Relaxed structures from a DFT study of these cases:
- tetrakis(dimethylamido)hafnium adsorbed on a full inhibitor layer of pyrrole (bound by pyrrole + OH* → C4H4N* + H2O; 3.3 per nm²) on amorphous HfO2 with 6.7 OH per nm²
- the reaction Hf(NMe2)4 → HfC8H24N4(H)* (in which the surface's O-H bond parts, with what it took from the surface in brackets; Hf(NMe2)4 = tetrakis(dimethylamido)hafnium) at a full inhibitor layer of pyrrole (bound by pyrrole + OH* → C4H4N* + H2O; 3.3 per nm²) on amorphous HfO2 with 6.7 OH per nm²
- the reaction O-H* + Hf(NMe2)4 → O-Hf(NMe2)3* + HNMe2 (Hf(NMe2)4 = tetrakis(dimethylamido)hafnium) at a full inhibitor layer of pyrrole (bound by pyrrole + OH* → C4H4N* + H2O; 3.3 per nm²) on amorphous HfO2 with 6.7 OH per nm²
- the reaction [C4H4N]* + Hf(NMe2)4 → NMe2* + [C4H4N]Hf(NMe2)3 (Hf(NMe2)4 = tetrakis(dimethylamido)hafnium) at a full inhibitor layer of pyrrole (bound by pyrrole + OH* → C4H4N* + H2O; 3.3 per nm²) on amorphous HfO2 with 6.7 OH per nm²
- tetrakis(dimethylamido)hafnium adsorbed on a full inhibitor layer of pyrrole (bound by pyrrole + OH* → C4H4N* + H2O; 3.3 per nm²), less one molecule per cell, on amorphous HfO2 with 6.7 OH per nm²
- the reaction Hf(NMe2)4 → HfC8H24N4(H)* (in which the surface's O-H bond parts, with what it took from the surface in brackets; Hf(NMe2)4 = tetrakis(dimethylamido)hafnium) at a full inhibitor layer of pyrrole (bound by pyrrole + OH* → C4H4N* + H2O; 3.3 per nm²), less one molecule per cell, on amorphous HfO2 with 6.7 OH per nm²
- the reaction O-H* + Hf(NMe2)4 → O-Hf(NMe2)3* + HNMe2 (Hf(NMe2)4 = tetrakis(dimethylamido)hafnium) at a full inhibitor layer of pyrrole (bound by pyrrole + OH* → C4H4N* + H2O; 3.3 per nm²), less one molecule per cell, on amorphous HfO2 with 6.7 OH per nm²
- the reaction [C4H4N]* + Hf(NMe2)4 → NMe2* + [C4H4N]Hf(NMe2)3 (Hf(NMe2)4 = tetrakis(dimethylamido)hafnium) at a full inhibitor layer of pyrrole (bound by pyrrole + OH* → C4H4N* + H2O; 3.3 per nm²), less one molecule per cell, on amorphous HfO2 with 6.7 OH per nm²

They can include metastable forms and reference structures, such as a clean host or a free molecule. Learned potentials proposed many of the starting structures, and made any amorphous part.

A slab (C20H47Hf29N7O60), relaxed in r2SCAN+rVV10 with the first 49 atoms held:
163
Lattice="11.0452 0 0 -0.3012 10.8186 0 0 0 32.5" pbc="T T F"
H 3.936 6.808 6
O 4.147 7.473 6.655
H 0.503 1.544 7.021
H 2.618 3.776 7.005
O 1.034 0.885 7.479
O 1.971 3.436 7.627
H 6.892 8.544 7.691
O 1.544 9.102 7.869
O 9.528 8.735 8.066
Hf 3.057 7.979 8.209
H 4.377 10.627 8.22
O 2.018 6.307 8.3
O 4.565 9.685 8.312
O 6.901 8.257 8.61
Hf -0.088 9.996 8.559
O 10.165 4.413 8.75
Hf 2.333 1.742 8.914
O 4.261 1.958 8.916
Hf 1.026 4.792 8.981
H 6.879 6.044 8.958
O 9.872 0.572 9.287
O 6.962 5.309 9.578
O 7.571 2.533 9.751
Hf 8.725 8.243 9.782
O 1.72 0.124 9.932
Hf 5.617 9.168 10.042
O 1.548 3.061 10.13
Hf 8.717 4.309 10.109
O 3.958 7.954 10.117
Hf 5.618 2.347 10.356
O 9.403 6.454 10.389
O 10.53 9.066 10.431
O 5.564 0.263 10.567
Hf 8.797 1.012 10.78
O 7.66 9.826 10.836
O 0.983 5.385 10.872
O 5.046 4.194 10.951
O 6.887 7.56 10.973
O 9.74 2.813 11.216
Hf 6.206 5.764 11.69
O 1.466 8.172 11.661
Hf 0.733 10.249 11.7
Hf -0.152 6.857 11.828
Hf 0.517 3.438 11.92
O 7.726 4.499 11.956
O 4.279 2.079 12.061
O 6.846 1.814 12.203
Hf 3.387 7.977 12.179
O 5.192 9.052 12.168
O 9.984 0.184 12.249
O 1.015 1.506 12.356
O 4.179 6.147 12.367
O 10.28 5.033 12.598
O 2.819 10.195 12.592
Hf 5.102 0.297 12.686
Hf 7.369 8.706 12.742
Hf 4.02 3.978 12.78
O 9.401 8.112 12.783
O 2.038 4.15 13.184
O 6.831 6.85 13.372
Hf 7.403 3.175 13.594
O 5.772 4.346 13.632
O 6.624 10.439 13.555
O 0.443 9.895 13.709
O 0.386 6.852 13.911
Hf 10.783 1.076 13.985
O 3.011 8.095 14.249
O 8.842 1.771 14.272
O -0.03 3.158 14.259
O 3.779 2.829 14.531
Hf 10.261 5.143 14.58
O 4.394 0.203 14.703
Hf 10.127 8.588 14.73
O 8.294 4.714 14.769
Hf 2.209 10.096 14.77
O 7.919 8.73 14.885
H 4.781 7.706 14.991
O 1.557 1.192 15.058
Hf 1.905 3.359 15.143
Hf 7.924 0.18 15.158
O 6.534 1.879 15.214
Hf 7.45 6.627 15.285
O 9.625 10.527 15.338
Hf 1.898 6.818 15.41
O 3.299 5.251 15.466
O 9.482 6.825 15.629
O 5.401 7.32 15.632
O 0.894 8.584 15.837
Hf 4.66 1.854 15.947
O 0.792 5.036 15.87
H 6.263 3.821 16.751
Hf 4.699 5.753 16.836
O 2.856 2.723 16.932
O 5.313 3.675 16.865
O 6.75 5.845 16.965
N 2.698 10.374 16.983
O 3.068 7.196 17.1
H 8.577 3.806 17.193
H 4.835 10.415 17.223
N 7.11 10.687 17.242
H 3.1 8.08 17.484
H 6.991 8.563 17.478
H 2.423 2.12 17.555
H 0.679 10.445 17.602
C 3.885 10.797 17.584
H 10.026 4.706 17.676
H 7.47 1.921 17.814
C 1.708 10.638 17.869
C 9.184 4.116 18.048
C 7.045 9.522 17.97
C 7.418 0.9 18.156
H 10.586 8.228 18.153
H 7.837 5.581 18.363
H 9.561 3.232 18.564
C 3.912 0.466 18.866
H 6.676 3.64 18.944
C 2.522 0.386 19.037
N 8.374 4.936 18.98
N 4.471 5.649 18.994
H 1.768 7.246 18.988
H 9.155 7.995 19.167
C 10.242 8.169 19.194
C 7.009 9.808 19.319
C 7.366 0.399 19.441
H 3.837 3.649 19.35
H 5.052 7.667 19.422
H 0.731 4.372 19.506
H 4.649 0.812 19.573
C 7.337 4.124 19.665
H 10.389 9.152 19.663
C 4.094 4.601 19.792
C 4.755 6.706 19.824
H 1.953 0.685 19.905
N -0.119 7.112 19.922
H 0.446 2.687 19.972
C 1.32 7.275 19.985
H 6.933 9.087 20.119
H 7.824 3.358 20.274
H 6.723 4.775 20.289
H 7.346 0.972 20.356
C 0.647 3.694 20.366
H 1.583 8.235 20.446
Hf 9.672 5.745 20.616
H 1.776 6.479 20.577
H 1.631 3.69 20.846
C 4.137 4.982 21.121
C 4.56 6.336 21.141
N 10.648 4.125 21.29
H 8.87 8.62 21.768
H 3.893 4.363 21.973
N 8.501 6.571 22.017
H 4.679 6.973 22.006
H 10.335 2.242 22.19
C 8.317 7.947 22.426
H 7.256 8.23 22.393
C 10.588 3.278 22.459
H 7.889 4.614 22.522
C 7.743 5.65 22.849
H 6.667 5.851 22.789
H 0.509 3.254 22.98
H 9.838 3.64 23.163
H 8.67 8.108 23.454
H 8.056 5.709 23.9

A slab (C20H47Hf29N7O60), relaxed in r2SCAN+rVV10 with the first 49 atoms held:
163
Lattice="11.0452 0 0 -0.3012 10.8186 0 0 0 32.5" pbc="T T F"
H 3.936 6.808 6
O 4.147 7.473 6.655
H 0.503 1.544 7.021
H 2.618 3.776 7.005
O 1.034 0.885 7.479
O 1.971 3.436 7.627
H 6.892 8.544 7.691
O 1.544 9.102 7.869
O 9.528 8.735 8.066
Hf 3.057 7.979 8.209
H 4.377 10.627 8.22
O 2.018 6.307 8.3
O 4.565 9.685 8.312
O 6.901 8.257 8.61
Hf -0.088 9.996 8.559
O 10.165 4.413 8.75
Hf 2.333 1.742 8.914
O 4.261 1.958 8.916
Hf 1.026 4.792 8.981
H 6.879 6.044 8.958
O 9.872 0.572 9.287
O 6.962 5.309 9.578
O 7.571 2.533 9.751
Hf 8.725 8.243 9.782
O 1.72 0.124 9.932
Hf 5.617 9.168 10.042
O 1.548 3.061 10.13
Hf 8.717 4.309 10.109
O 3.958 7.954 10.117
Hf 5.618 2.347 10.356
O 9.403 6.454 10.389
O 10.53 9.066 10.431
O 5.564 0.263 10.567
Hf 8.797 1.012 10.78
O 7.66 9.826 10.836
O 0.983 5.385 10.872
O 5.046 4.194 10.951
O 6.887 7.56 10.973
O 9.74 2.813 11.216
Hf 6.206 5.764 11.69
O 1.466 8.172 11.661
Hf 0.733 10.249 11.7
Hf -0.152 6.857 11.828
Hf 0.517 3.438 11.92
O 7.726 4.499 11.956
O 4.279 2.079 12.061
O 6.846 1.814 12.203
Hf 3.387 7.977 12.179
O 5.192 9.052 12.168
O 9.992 0.186 12.241
O 1.021 1.509 12.355
O 4.181 6.148 12.364
O 10.277 5.034 12.602
O 2.818 10.193 12.592
Hf 5.112 0.298 12.683
Hf 4.017 3.978 12.774
O 9.394 8.118 12.786
Hf 7.364 8.698 12.753
O 2.037 4.152 13.183
O 6.832 6.844 13.39
Hf 7.405 3.18 13.593
O 5.77 4.344 13.624
O 6.626 10.435 13.562
O 0.44 9.894 13.705
O 0.375 6.86 13.909
Hf 10.786 1.074 13.98
O 3.02 8.093 14.246
O 8.845 1.767 14.252
O -0.031 3.155 14.256
O 3.778 2.837 14.525
Hf 10.25 5.142 14.583
O 4.395 0.216 14.684
Hf 10.124 8.586 14.729
O 8.28 4.71 14.797
Hf 2.211 10.1 14.757
O 7.912 8.723 14.909
H 4.779 7.677 14.99
O 1.56 1.186 15.055
Hf 1.903 3.352 15.14
Hf 7.936 0.196 15.161
O 6.54 1.878 15.198
Hf 7.431 6.621 15.322
O 9.628 10.527 15.328
Hf 1.899 6.824 15.398
O 3.309 5.26 15.463
O 9.474 6.822 15.629
O 5.385 7.302 15.65
O 0.805 5.043 15.836
O 0.905 8.595 15.822
Hf 4.672 1.859 15.927
H 6.287 3.841 16.776
O 2.887 2.709 16.909
O 5.336 3.683 16.855
Hf 4.655 5.735 16.865
O 6.723 5.87 17.039
N 2.766 10.353 16.969
O 3.047 7.219 17.11
H 4.915 10.345 17.11
N 7.523 0.002 17.287
H 3.098 8.149 17.368
C 3.99 10.734 17.521
H 2.474 2.178 17.605
H 7.468 8.727 17.642
H 7.399 2.087 17.725
H 0.777 10.495 17.673
C 1.823 10.651 17.897
C 7.541 1.095 18.127
H 10.228 6.902 18.056
C 7.44 9.716 18.077
H 0.353 3.477 18.181
H 10.157 8.657 18.16
H 0.671 5.21 18.288
H 0.674 7.824 18.323
H 7.552 5.671 18.551
C 10.654 7.771 18.579
C 4.089 0.416 18.811
C 0.673 4.285 18.861
C 2.703 0.385 19.04
N 4.053 5.407 18.955
H 4.489 3.326 19.132
H 1.705 4.082 19.171
H 8.208 3.511 19.305
C 7.764 0.69 19.428
C 7.588 10.098 19.396
H 4.871 0.732 19.485
C 4.166 4.218 19.644
N 7.784 5.556 19.565
H 3.354 7.341 19.551
H 6.725 7.371 19.734
H 6.511 3.868 19.786
C 3.545 6.322 19.849
H 2.178 0.722 19.921
C 7.561 4.135 19.918
N 10.832 4.364 20.005
N 10.443 7.685 20.015
H 10.587 2.274 20.202
H 7.776 9.446 20.236
H 7.823 1.322 20.301
C 6.889 6.469 20.322
H 10.486 9.759 20.357
H 5.93 5.998 20.546
Hf 9.706 5.923 20.586
H 1.001 8.942 20.558
C -0.081 8.837 20.717
C 10.904 3.146 20.794
H 7.815 3.963 20.973
C 3.751 4.378 20.951
H 0.888 2.963 21.136
C 3.356 5.735 21.084
H 7.348 6.764 21.279
H 10.259 3.205 21.676
H 3.717 3.607 21.707
H 10.775 8.75 21.789
H 2.994 6.228 21.974
H 0.57 6.124 22.302
N 9.542 5.817 22.592
C -0.151 5.944 23.116
H 7.578 5.388 23.179
H 0.179 5.027 23.627
C 8.573 5.507 23.612
H -0.057 6.784 23.817
H 8.824 4.573 24.137
H 8.515 6.3 24.371

A slab (C20H47Hf29N7O60), relaxed in r2SCAN+rVV10 with the first 49 atoms held:
163
Lattice="11.0452 0 0 -0.3012 10.8186 0 0 0 32.5" pbc="T T F"
H 3.936 6.808 6
O 4.147 7.473 6.655
H 0.503 1.544 7.021
H 2.618 3.776 7.005
O 1.034 0.885 7.479
O 1.971 3.436 7.627
H 6.892 8.544 7.691
O 1.544 9.102 7.869
O 9.528 8.735 8.066
Hf 3.057 7.979 8.209
H 4.377 10.627 8.22
O 2.018 6.307 8.3
O 4.565 9.685 8.312
O 6.901 8.257 8.61
Hf -0.088 9.996 8.559
O 10.165 4.413 8.75
Hf 2.333 1.742 8.914
O 4.261 1.958 8.916
Hf 1.026 4.792 8.981
H 6.879 6.044 8.958
O 9.872 0.572 9.287
O 6.962 5.309 9.578
O 7.571 2.533 9.751
Hf 8.725 8.243 9.782
O 1.72 0.124 9.932
Hf 5.617 9.168 10.042
O 1.548 3.061 10.13
Hf 8.717 4.309 10.109
O 3.958 7.954 10.117
Hf 5.618 2.347 10.356
O 9.403 6.454 10.389
O 10.53 9.066 10.431
O 5.564 0.263 10.567
Hf 8.797 1.012 10.78
O 7.66 9.826 10.836
O 0.983 5.385 10.872
O 5.046 4.194 10.951
O 6.887 7.56 10.973
O 9.74 2.813 11.216
Hf 6.206 5.764 11.69
O 1.466 8.172 11.661
Hf 0.733 10.249 11.7
Hf -0.152 6.857 11.828
Hf 0.517 3.438 11.92
O 7.726 4.499 11.956
O 4.279 2.079 12.061
O 6.846 1.814 12.203
Hf 3.387 7.977 12.179
O 5.192 9.052 12.168
O 9.979 0.185 12.247
O 1.018 1.5 12.344
O 4.188 6.149 12.365
O 10.275 5.036 12.607
O 2.824 10.182 12.589
Hf 5.106 0.296 12.685
Hf 7.37 8.728 12.737
Hf 4.017 3.974 12.779
O 9.395 8.12 12.778
O 2.043 4.15 13.179
O 6.826 6.868 13.381
Hf 7.398 3.182 13.588
O 5.77 4.35 13.624
O 6.625 10.444 13.572
O 0.444 9.897 13.702
O 0.374 6.852 13.911
Hf 10.79 1.078 13.977
O -0.016 3.155 14.218
O 8.849 1.797 14.268
O 3.034 8.07 14.261
O 3.778 2.83 14.535
Hf 10.25 5.13 14.593
O 4.397 0.216 14.682
Hf 10.134 8.596 14.72
O 8.244 4.763 14.763
Hf 2.219 10.09 14.766
O 7.908 8.712 14.887
H 4.79 7.528 15.018
O 1.563 1.187 15.052
Hf 1.906 3.353 15.144
Hf 7.932 0.226 15.177
O 6.537 1.888 15.218
Hf 7.462 6.662 15.261
O 9.617 10.527 15.309
Hf 1.877 6.822 15.417
O 3.295 5.236 15.464
O 9.478 6.831 15.615
O 5.405 7.172 15.686
O 0.809 5.041 15.828
O 0.896 8.594 15.809
Hf 4.659 1.834 15.949
H 9.862 3.348 16.354
H 6.313 3.743 16.711
O 5.356 3.687 16.836
O 2.888 2.717 16.938
Hf 4.606 5.679 16.894
N 2.75 10.312 16.939
O 6.793 5.946 17.13
H 4.893 10.377 17.112
O 2.992 7.082 17.163
H 8.434 3.25 17.348
C 9.447 3.691 17.321
H 9.336 4.779 17.287
N 7.225 10.793 17.283
H 0.202 1.712 17.377
H 7.966 8.788 17.481
C 3.951 10.75 17.508
H 2.445 2.161 17.595
H 0.77 10.222 17.671
H 6.863 1.911 17.94
H 7.288 5.546 17.854
H 2.883 7.723 17.873
C 1.802 10.454 17.891
C 7.635 9.679 17.992
H 10.089 6.652 18.099
H 0.538 7.585 18.061
C 7.201 0.927 18.23
H 9.783 1.22 18.236
C 10.652 1.892 18.291
N 10.273 3.283 18.416
C 10.798 7.202 18.728
C 4.019 0.297 18.844
N 4.454 5.598 19.02
C 2.652 0.131 19.076
H 0.211 1.575 19.144
H 10.266 8.084 19.124
C 7.565 9.92 19.346
H 5.155 7.599 19.378
C 7.394 0.427 19.499
H 4.774 0.614 19.545
H 3.747 3.634 19.461
H 6.642 4.537 19.795
N 0.283 6.373 19.786
C 4.786 6.677 19.813
H 7.831 3.214 19.896
C 4.037 4.594 19.863
H 2.119 0.32 19.994
Hf 10.503 4.532 20.047
H 2.099 7.437 20.021
H 7.824 9.225 20.129
H 7.218 0.951 20.426
C 7.497 4.145 20.364
N 8.596 5.094 20.429
H 7.403 6.842 20.421
H 1.72 2.804 20.517
C 1.225 7.104 20.601
C 8.193 6.359 21.012
H 0.763 8.005 21.037
C 4.594 6.357 21.139
H 9.05 7.033 21.077
C 4.112 5.025 21.171
H 7.104 3.903 21.362
H 1.605 6.48 21.41
C 1.295 2.705 21.525
H 1.04 1.643 21.677
N 0.143 3.563 21.689
H 3.867 4.449 22.05
H 7.782 6.223 22.024
H 4.782 7.003 21.983
H 2.101 2.955 22.23
C 10.634 3.486 23.022
H 9.754 4.127 23.104
H 10.331 2.459 23.277
H 0.318 3.807 23.779

A slab (C20H47Hf29N7O60), relaxed in r2SCAN+rVV10 with the first 49 atoms held:
163
Lattice="11.0452 0 0 -0.3012 10.8186 0 0 0 32.5" pbc="T T F"
H 3.936 6.808 6
O 4.147 7.473 6.655
H 0.503 1.544 7.021
H 2.618 3.776 7.005
O 1.034 0.885 7.479
O 1.971 3.436 7.627
H 6.892 8.544 7.691
O 1.544 9.102 7.869
O 9.528 8.735 8.066
Hf 3.057 7.979 8.209
H 4.377 10.627 8.22
O 2.018 6.307 8.3
O 4.565 9.685 8.312
O 6.901 8.257 8.61
Hf -0.088 9.996 8.559
O 10.165 4.413 8.75
Hf 2.333 1.742 8.914
O 4.261 1.958 8.916
Hf 1.026 4.792 8.981
H 6.879 6.044 8.958
O 9.872 0.572 9.287
O 6.962 5.309 9.578
O 7.571 2.533 9.751
Hf 8.725 8.243 9.782
O 1.72 0.124 9.932
Hf 5.617 9.168 10.042
O 1.548 3.061 10.13
Hf 8.717 4.309 10.109
O 3.958 7.954 10.117
Hf 5.618 2.347 10.356
O 9.403 6.454 10.389
O 10.53 9.066 10.431
O 5.564 0.263 10.567
Hf 8.797 1.012 10.78
O 7.66 9.826 10.836
O 0.983 5.385 10.872
O 5.046 4.194 10.951
O 6.887 7.56 10.973
O 9.74 2.813 11.216
Hf 6.206 5.764 11.69
O 1.466 8.172 11.661
Hf 0.733 10.249 11.7
Hf -0.152 6.857 11.828
Hf 0.517 3.438 11.92
O 7.726 4.499 11.956
O 4.279 2.079 12.061
O 6.846 1.814 12.203
Hf 3.387 7.977 12.179
O 5.192 9.052 12.168
O 9.983 0.184 12.245
O 1.015 1.505 12.347
O 4.188 6.152 12.366
O 10.271 5.036 12.604
O 2.823 10.19 12.593
Hf 5.106 0.298 12.688
Hf 7.375 8.719 12.735
Hf 4.02 3.972 12.781
O 9.398 8.124 12.783
O 2.041 4.148 13.183
O 6.846 6.856 13.386
Hf 7.4 3.175 13.588
O 5.774 4.36 13.617
O 6.631 10.437 13.553
O 0.444 9.897 13.706
O 0.375 6.854 13.908
Hf 10.786 1.08 13.98
O -0.03 3.157 14.24
O 8.851 1.79 14.263
O 3.026 8.079 14.259
O 3.781 2.822 14.527
Hf 10.25 5.132 14.588
O 4.401 0.199 14.697
Hf 10.134 8.597 14.731
O 8.256 4.734 14.82
Hf 2.213 10.095 14.774
O 7.904 8.712 14.896
O 1.556 1.195 15.045
H 4.805 7.553 15.032
O 6.526 1.898 15.145
Hf 1.907 3.343 15.14
Hf 7.927 0.214 15.157
Hf 7.465 6.659 15.274
O 9.615 10.527 15.317
Hf 1.875 6.826 15.413
O 3.285 5.247 15.471
O 9.48 6.83 15.612
O 5.415 7.179 15.693
O 0.796 5.036 15.831
O 0.897 8.593 15.82
Hf 4.675 1.832 15.946
H 6.343 3.773 16.559
O 5.402 3.712 16.761
O 2.932 2.747 16.902
Hf 4.593 5.667 16.897
N 2.685 10.394 16.961
O 3.026 7.153 17.133
N 7.389 0.031 17.22
O 6.78 5.962 17.151
H 4.823 10.38 17.226
H 9.731 3.911 17.496
H 7.345 2.134 17.633
H 3.005 8.005 17.584
H 7.175 8.749 17.638
H 0.665 10.494 17.587
C 3.881 10.806 17.563
H 2.549 2.31 17.678
H 7.297 5.502 17.821
C 1.7 10.669 17.848
C 7.326 1.138 18.048
C 7.141 9.748 18.047
H 1.158 4.354 18.11
H 10.352 6.951 18.264
H 0.731 7.993 18.417
H 9.837 2.483 18.544
C 9.65 3.568 18.55
H 10.158 8.672 18.666
C 10.783 7.778 18.842
C 3.907 0.463 18.853
H 8.615 3.715 18.879
C 2.519 0.402 19.02
N 4.191 5.348 18.975
C 0.895 4.033 19.127
H 1.152 2.966 19.234
H 4.892 3.329 19.157
C 7.35 0.742 19.368
N 10.542 4.272 19.424
C 7.112 10.147 19.367
H 4.646 0.787 19.568
H 3.362 7.223 19.621
C 4.472 4.18 19.668
H 1.551 4.587 19.813
H 1.952 0.697 19.89
C 3.678 6.232 19.905
H 7.83 7.234 19.856
H 6.492 6.078 20.106
H 7.331 1.395 20.228
N -0.182 7.44 20.245
H 7.131 9.498 20.228
C 7.324 6.606 20.596
H 1.479 8.688 20.649
Hf 10.271 5.611 20.922
C 4.136 4.327 20.994
C 0.459 8.481 21.013
H -0.1 9.43 20.959
C 3.632 5.645 21.147
N 8.262 5.683 21.199
H 6.865 7.272 21.345
H 6.839 4.203 21.708
H 4.237 3.576 21.762
H 1.295 3.415 22.065
H 3.265 6.105 22.053
H 0.536 8.197 22.066
C 7.621 4.819 22.173
H 8.355 4.153 22.637
N 0.127 5.048 22.659
C 1.026 3.964 22.971
H 7.137 5.399 22.975
H 1.961 4.327 23.425
H 10.086 6.604 23.571
H 0.574 3.252 23.68
C 10.81 5.819 23.829
H 0.635 6.315 24.287
H 10.341 5.193 24.605

A slab (C12H23Hf28N3O60), relaxed in r2SCAN+rVV10 with the first 49 atoms held:
126
Lattice="11.0452 0 0 -0.3012 10.8186 0 0 0 30" pbc="T T F"
H 3.936 6.808 6
O 4.147 7.473 6.655
H 0.503 1.544 7.021
H 2.618 3.776 7.005
O 1.034 0.885 7.479
O 1.971 3.436 7.627
H 6.892 8.544 7.691
O 1.544 9.102 7.87
O 9.528 8.735 8.066
Hf 3.057 7.979 8.209
H 4.377 10.627 8.22
O 2.018 6.307 8.3
O 4.565 9.685 8.312
O 6.901 8.257 8.61
Hf -0.088 9.996 8.559
O 10.165 4.413 8.75
Hf 2.333 1.742 8.914
O 4.261 1.958 8.916
Hf 1.026 4.792 8.981
H 6.879 6.044 8.958
O 9.872 0.572 9.287
O 6.962 5.309 9.578
O 7.571 2.533 9.751
Hf 8.725 8.243 9.782
O 1.72 0.124 9.932
Hf 5.617 9.168 10.042
O 1.548 3.061 10.13
Hf 8.717 4.309 10.109
O 3.958 7.954 10.117
Hf 5.618 2.347 10.356
O 9.403 6.454 10.389
O 10.53 9.066 10.431
O 5.564 0.263 10.567
Hf 8.797 1.012 10.78
O 7.66 9.826 10.836
O 0.983 5.385 10.872
O 5.046 4.194 10.951
O 6.887 7.56 10.973
O 9.74 2.813 11.216
Hf 6.206 5.764 11.69
O 1.466 8.172 11.661
Hf 0.733 10.249 11.7
Hf -0.152 6.857 11.828
Hf 0.517 3.438 11.92
O 7.726 4.499 11.956
O 4.279 2.079 12.061
O 6.846 1.814 12.203
Hf 3.387 7.977 12.179
O 5.192 9.052 12.168
O 9.98 0.182 12.247
O 1.014 1.502 12.346
O 4.189 6.153 12.367
O 10.272 5.036 12.6
O 2.823 10.187 12.591
Hf 5.101 0.297 12.689
Hf 7.375 8.723 12.734
Hf 4.021 3.975 12.785
O 9.401 8.121 12.785
O 2.04 4.144 13.175
O 6.846 6.858 13.38
Hf 7.4 3.175 13.588
O 5.776 4.361 13.62
O 6.627 10.438 13.556
O 0.447 9.896 13.709
O 0.383 6.847 13.91
Hf 10.786 1.078 13.979
O -0.031 3.157 14.234
O 8.849 1.79 14.268
O 3.027 8.078 14.268
O 3.78 2.818 14.527
Hf 10.256 5.131 14.583
O 4.4 0.196 14.697
Hf 10.137 8.599 14.733
O 8.268 4.73 14.81
Hf 2.215 10.089 14.782
O 7.905 8.711 14.892
O 1.555 1.198 15.048
H 4.797 7.534 15.014
Hf 1.906 3.348 15.136
Hf 7.924 0.215 15.16
O 6.523 1.899 15.157
Hf 7.475 6.657 15.261
O 9.614 10.527 15.317
O 3.288 5.248 15.428
Hf 1.873 6.816 15.416
O 9.484 6.829 15.608
O 5.409 7.173 15.682
O 0.789 5.024 15.845
O 0.895 8.586 15.831
Hf 4.666 1.832 15.946
H 6.33 3.748 16.619
O 5.381 3.694 16.782
O 2.912 2.774 16.917
Hf 4.608 5.663 16.874
N 2.679 10.417 16.962
O 6.793 5.94 17.11
N 7.4 0.023 17.226
O 2.975 7.043 17.183
H 4.815 10.386 17.218
H 2.52 2.273 17.649
H 7.062 8.726 17.561
H 0.663 10.529 17.593
C 3.878 10.816 17.561
H 7.449 2.111 17.727
H 7.262 5.535 17.845
H 2.837 7.678 17.891
C 1.699 10.699 17.851
C 7.093 9.707 18.009
C 7.399 1.099 18.099
C 3.914 0.483 18.848
C 2.525 0.434 19.02
N 4.533 5.55 18.998
C 7.084 10.051 19.342
C 7.399 0.648 19.401
H 4.75 3.463 19.408
H 4.525 7.67 19.388
H 4.66 0.803 19.558
C 4.779 4.464 19.812
C 4.639 6.673 19.797
H 1.963 0.744 19.887
H 7.062 9.363 20.174
H 7.406 1.265 20.286
C 5.023 4.889 21.099
C 4.941 6.305 21.088
H 5.078 6.972 21.924
H 5.226 4.258 21.951

A slab (C12H23Hf28N3O60), relaxed in r2SCAN+rVV10 with the first 49 atoms held:
126
Lattice="11.0452 0 0 -0.3012 10.8186 0 0 0 30" pbc="T T F"
H 3.936 6.808 6
O 4.147 7.473 6.655
H 0.503 1.544 7.021
H 2.618 3.776 7.005
O 1.034 0.885 7.479
O 1.971 3.436 7.627
H 6.892 8.544 7.691
O 1.544 9.102 7.87
O 9.528 8.735 8.066
Hf 3.057 7.979 8.209
H 4.377 10.627 8.22
O 2.018 6.307 8.3
O 4.565 9.685 8.312
O 6.901 8.257 8.61
Hf -0.088 9.996 8.559
O 10.165 4.413 8.75
Hf 2.333 1.742 8.914
O 4.261 1.958 8.916
Hf 1.026 4.792 8.981
H 6.879 6.044 8.958
O 9.872 0.572 9.287
O 6.962 5.309 9.578
O 7.571 2.533 9.751
Hf 8.725 8.243 9.782
O 1.72 0.124 9.932
Hf 5.617 9.168 10.042
O 1.548 3.061 10.13
Hf 8.717 4.309 10.109
O 3.958 7.954 10.117
Hf 5.618 2.347 10.356
O 9.403 6.454 10.389
O 10.53 9.066 10.431
O 5.564 0.263 10.567
Hf 8.797 1.012 10.78
O 7.66 9.826 10.836
O 0.983 5.385 10.872
O 5.046 4.194 10.951
O 6.887 7.56 10.973
O 9.74 2.813 11.216
Hf 6.206 5.764 11.69
O 1.466 8.172 11.661
Hf 0.733 10.249 11.7
Hf -0.152 6.857 11.828
Hf 0.517 3.438 11.92
O 7.726 4.499 11.956
O 4.279 2.079 12.061
O 6.846 1.814 12.203
Hf 3.387 7.977 12.179
O 5.192 9.052 12.168
O 9.98 0.182 12.248
O 1.014 1.501 12.345
O 4.189 6.153 12.367
O 10.272 5.036 12.599
O 2.823 10.186 12.591
Hf 5.1 0.297 12.689
Hf 7.376 8.723 12.734
Hf 4.021 3.975 12.784
O 9.401 8.121 12.785
O 2.04 4.145 13.175
O 6.846 6.858 13.38
Hf 7.398 3.174 13.589
O 5.776 4.362 13.62
O 6.627 10.438 13.557
O 0.447 9.895 13.709
O 0.383 6.847 13.91
Hf 10.786 1.078 13.979
O -0.031 3.156 14.232
O 8.849 1.79 14.269
O 3.027 8.077 14.269
O 3.78 2.819 14.526
Hf 10.256 5.131 14.582
O 4.399 0.196 14.696
Hf 10.137 8.599 14.733
O 8.268 4.731 14.808
Hf 2.214 10.09 14.783
O 7.905 8.711 14.892
O 1.555 1.197 15.048
H 4.797 7.53 15.011
Hf 1.905 3.349 15.135
Hf 7.923 0.214 15.16
O 6.522 1.9 15.157
Hf 7.475 6.656 15.261
O 9.614 10.527 15.317
O 3.287 5.248 15.427
Hf 1.873 6.816 15.416
O 9.485 6.828 15.608
O 5.408 7.171 15.68
O 0.789 5.024 15.845
O 0.895 8.587 15.831
Hf 4.667 1.833 15.945
H 6.33 3.748 16.642
O 5.378 3.693 16.789
O 2.91 2.773 16.916
Hf 4.608 5.664 16.874
N 2.68 10.418 16.962
O 6.793 5.937 17.11
N 7.4 0.022 17.226
O 2.973 7.04 17.184
H 4.817 10.388 17.212
C 4.182 -0.001 17.557
H 2.52 2.272 17.649
H 7.03 8.725 17.562
H 0.667 10.527 17.601
H 7.487 2.109 17.727
H 7.258 5.552 17.857
H 2.833 7.668 17.898
C 1.703 10.699 17.855
C 7.081 9.705 18.01
C 7.422 1.097 18.099
C 3.922 0.486 18.845
C 2.533 0.435 19.021
N 4.543 5.567 19
C 7.087 10.049 19.343
C 7.423 0.646 19.401
H 4.779 3.487 19.432
H 4.535 7.692 19.363
H 4.67 0.807 19.552
C 4.813 4.493 19.823
C 4.661 6.702 19.782
H 1.973 0.745 19.891
H 7.06 9.362 20.174
H 7.447 1.262 20.287
C 5.082 4.936 21.098
C 4.992 6.351 21.071
H 5.144 7.029 21.896
H 5.305 4.317 21.954
